Relaxed structures: Fm-3m Al(110) on R-3m SrCN2(01-12)

2 cells of Al(110) on 1 of SrCN2(01-12), with [001] along [2-1-10]; the film is strained by −0.6% and −1.6% in the plane and +1.3% along its normal. The learned potential PET-MAD placed the film on the substrate, for up to three pairs of terminations. DFT then relaxed up to 6 Å on each side of the interface, with the rest of the substrate held and the rest of the film rigid, and the same atoms of each slab alone.

The interface (Al18C6N12Sr6), relaxed in r2SCAN+rVV10:
42
Lattice="3.9522 0 0 0 5.533 0 0 0 43.2" pbc="T T F"
N 0.002 2.302 6.639
C 0.003 1.136 6.992
Sr 1.979 3.843 7.036
N 0.003 5.491 7.375
N 1.975 3.756 9.599
Sr 0.001 5.396 10.036
C 1.975 2.625 10.075
N 1.976 1.496 10.555
N 0 5.188 12.668
Sr 1.976 1.298 13.177
C 0 4.065 13.177
N 0 2.942 13.685
N 1.976 1.066 15.787
Sr 0 2.71 16.295
C 1.976 5.476 16.295
N 1.976 4.354 16.803
N 3.951 2.518 18.926
Sr 1.975 4.213 19.395
C 3.951 1.421 19.486
N 3.95 0.318 20.038
N 1.973 3.83 21.924
C 1.973 2.746 22.468
Sr 3.949 5.473 22.672
N 1.973 1.66 23.071
Al 1.972 1.707 25.075
Al 1.972 4.463 25.369
Al 3.948 0.375 26.483
Al 3.948 3.064 26.499
Al 1.972 1.72 27.978
Al 1.972 4.485 28.029
Al 3.947 0.341 29.398
Al 3.947 3.115 29.4
Al 1.971 1.732 30.872
Al 1.971 4.498 30.872
Al 3.946 0.345 32.323
Al 3.946 3.112 32.323
Al 1.972 1.726 33.712
Al 1.972 4.492 33.712
Al 3.948 0.337 35.189
Al 3.948 3.103 35.189
Al 1.973 1.718 36.535
Al 1.973 4.484 36.535

The strained slab of Fm-3m Al(110) alone (Al18), relaxed in r2SCAN+rVV10:
18
Lattice="3.9522 0 0 0 5.533 0 0 0 25.6" pbc="T T F"
Al 1.972 1.76 7.154
Al 1.972 4.527 7.154
Al 3.948 0.377 8.457
Al 3.948 3.143 8.457
Al 1.972 1.76 9.924
Al 1.972 4.526 9.924
Al 3.948 0.376 11.328
Al 3.948 3.143 11.328
Al 1.972 1.76 12.793
Al 1.972 4.527 12.793
Al 3.946 0.373 14.245
Al 3.946 3.14 14.245
Al 1.973 1.754 15.633
Al 1.973 4.52 15.633
Al 3.949 0.365 17.11
Al 3.949 3.132 17.11
Al 1.974 1.746 18.457
Al 1.974 4.513 18.457
